Relaxed structures: Fddd Ag2SO4(011) on Fd-3m Ge(110)

1 cell of Ag2SO4(011) on 2 of Ge(110), with [100] along [001]; the film is strained by −1.2% and −2.0% in the plane and +3.0% along its normal. The learned potential PET-MAD placed the film on the substrate, for up to three pairs of terminations. DFT then relaxed up to 6 Å on each side of the interface, with the rest of the substrate held and the rest of the film rigid, and the same atoms of each slab alone.

The interface (20 Ag, 44 Ge, 4 H, 40 O and 10 S atoms), relaxed in r2SCAN+rVV10:
118
Lattice="0 5.658 0 -8.0016 0 0 0 0 56" pbc="T T F"
H -7.991 1.942 6.877
H -3.99 1.942 6.877
H -6 5.136 6.873
H -1.999 5.136 6.873
Ge -7.998 2.852 8.119
Ge -3.997 2.852 8.119
Ge -5.997 4.229 8.118
Ge -1.997 4.229 8.118
Ge -5.998 0.001 10.09
Ge -1.997 0.001 10.09
Ge -7.998 1.418 10.09
Ge -3.997 1.418 10.09
Ge -8 2.829 12.092
Ge -3.999 2.829 12.092
Ge -5.999 4.246 12.092
Ge -1.998 4.246 12.092
Ge -6.001 0 14.093
Ge -2 0 14.093
Ge -4.001 1.415 14.093
Ge 0 1.415 14.093
Ge -4.001 2.829 16.093
Ge 0 2.829 16.093
Ge -6.001 4.244 16.093
Ge -2 4.244 16.093
Ge -6.001 0 18.094
Ge -2 0 18.094
Ge -4.001 1.415 18.094
Ge 0 1.415 18.094
Ge -4.001 2.829 20.094
Ge 0 2.829 20.094
Ge -6.001 4.244 20.094
Ge -2 4.244 20.094
Ge -6.001 0 22.095
Ge -2 0 22.095
Ge -4.001 1.415 22.095
Ge 0 1.415 22.095
Ge -0.022 2.795 24.136
Ge -3.996 2.877 24.081
Ge -6.037 4.234 24.087
Ge -1.981 4.279 24.119
Ge -4.025 1.38 26.026
Ge -6.006 5.631 26.096
Ge -7.992 1.46 26.221
Ge -2.016 5.643 26.175
Ge -4.151 2.826 28.01
Ge -7.986 3.162 28.087
Ge -2.184 4.288 28.243
Ge -5.904 4.546 28.306
O -7.888 1.935 29.569
Ag -4.879 0.834 29.768
Ag -2.083 0.243 30.063
O -3.791 2.761 30.734
S -7.899 2.278 31.076
O -7.97 3.723 31.245
O -5.09 4.709 31.478
O -1.073 1.578 31.636
O -6.659 1.685 31.622
S -4.024 3.742 31.822
O -2.747 4.488 32.089
Ag -6.975 5.1 32.938
Ag -3.053 1.014 33
O -4.368 3.013 33.074
Ag -6.407 2.312 33.943
Ag -1.889 3.609 34.138
O -0.858 0.048 34.34
O -4.902 0.336 34.356
O -2.219 1.712 35.445
O -6.176 4.268 35.439
S -0.993 0.882 35.566
S -4.976 5.13 35.561
O -7.792 1.743 35.687
O -3.749 4.302 35.684
O -1.09 0.031 36.779
O -5.107 0.314 36.778
Ag -3.826 2.343 37.091
Ag -7.813 3.686 37.09
Ag -6.999 0.845 38.112
Ag -3.005 5.153 38.112
O -5.718 2.87 38.422
O -1.731 3.15 38.422
O -3.03 1.439 39.514
O -7.075 4.541 39.52
S -1.83 2.301 39.636
S -5.848 3.711 39.641
O -0.603 1.473 39.759
O -4.646 4.572 39.763
O -5.945 2.86 40.854
O -1.961 3.143 40.853
Ag -4.667 0.857 41.165
Ag -0.68 5.172 41.166
Ag -7.861 2.324 42.187
Ag -3.853 3.674 42.187
O -2.572 0.041 42.498
O -6.587 0.321 42.497
O -3.929 1.712 43.595
O -7.886 4.268 43.589
S -2.703 0.882 43.716
S -6.686 5.13 43.711
O -1.5 1.743 43.838
O -5.459 4.302 43.834
O -2.804 0.032 44.931
O -6.808 0.316 44.93
Ag -5.452 2.308 45.308
Ag -1.438 3.718 45.306
Ag -0.698 0.963 46.252
Ag -4.693 5.037 46.256
O -7.315 2.947 46.62
O -3.309 3.046 46.62
O -4.658 1.35 47.695
O -0.653 4.646 47.696
S -3.478 2.235 47.868
S -7.477 3.758 47.87
O -2.257 1.389 48.038
O -6.254 4.6 48.042
Ag -6.863 0.935 48.704
Ag -2.861 5.054 48.703
O -7.676 2.897 49.045
O -3.674 3.094 49.044

The strained slab of Fddd Ag2SO4(011) alone (20 Ag, 40 O and 10 S atoms), relaxed in r2SCAN+rVV10:
70
Lattice="0 5.658 0 -8.0016 0 0 0 0 32" pbc="T T F"
O -4.016 3.025 6.609
O -0.016 3.19 6.6
Ag -4.85 1.055 6.925
Ag -0.863 5.153 6.924
O -1.44 1.501 7.619
O -5.43 4.717 7.636
S -0.217 2.345 7.787
S -4.217 3.859 7.804
O -7.037 1.465 7.976
O -3.027 4.724 8.012
O -4.406 3.022 9.031
O -0.389 3.172 9.025
Ag -3.004 1.057 9.383
Ag -7.006 5.152 9.386
Ag -6.264 2.393 10.354
Ag -2.24 3.779 10.357
O -0.895 0.131 10.708
O -4.897 0.41 10.707
O -2.24 1.802 11.81
O -6.197 4.357 11.804
S -1.014 0.972 11.931
S -4.997 5.22 11.927
O -3.77 4.392 12.05
O -7.813 1.833 12.053
O -1.111 0.121 13.145
O -5.128 0.404 13.144
Ag -3.847 2.433 13.456
Ag -7.834 3.776 13.455
Ag -7.02 0.935 14.478
Ag -3.026 5.243 14.477
O -5.739 2.96 14.788
O -1.752 3.24 14.787
O -3.051 1.529 15.879
O -7.096 4.631 15.885
S -1.851 2.391 16.002
S -5.869 3.801 16.006
O -0.624 1.563 16.125
O -4.667 4.662 16.128
O -5.966 2.95 17.22
O -1.982 3.233 17.219
Ag -4.688 0.947 17.53
Ag -0.701 5.262 17.531
Ag -7.882 2.414 18.552
Ag -3.874 3.764 18.553
O -2.593 0.131 18.863
O -6.608 0.411 18.862
O -3.95 1.802 19.96
O -7.907 4.357 19.954
S -2.724 0.972 20.081
S -6.707 5.22 20.077
O -1.522 1.833 20.203
O -5.48 4.392 20.2
O -2.825 0.121 21.297
O -6.829 0.406 21.296
Ag -5.473 2.398 21.673
Ag -1.459 3.808 21.672
Ag -0.719 1.053 22.618
Ag -4.714 5.127 22.622
O -7.335 3.037 22.986
O -3.33 3.136 22.986
O -4.679 1.44 24.06
O -0.674 4.736 24.062
S -3.499 2.325 24.233
S -7.498 3.848 24.235
O -2.278 1.479 24.403
O -6.275 4.689 24.407
Ag -6.884 1.025 25.07
Ag -2.882 5.144 25.068
O -7.697 2.987 25.411
O -3.695 3.183 25.41
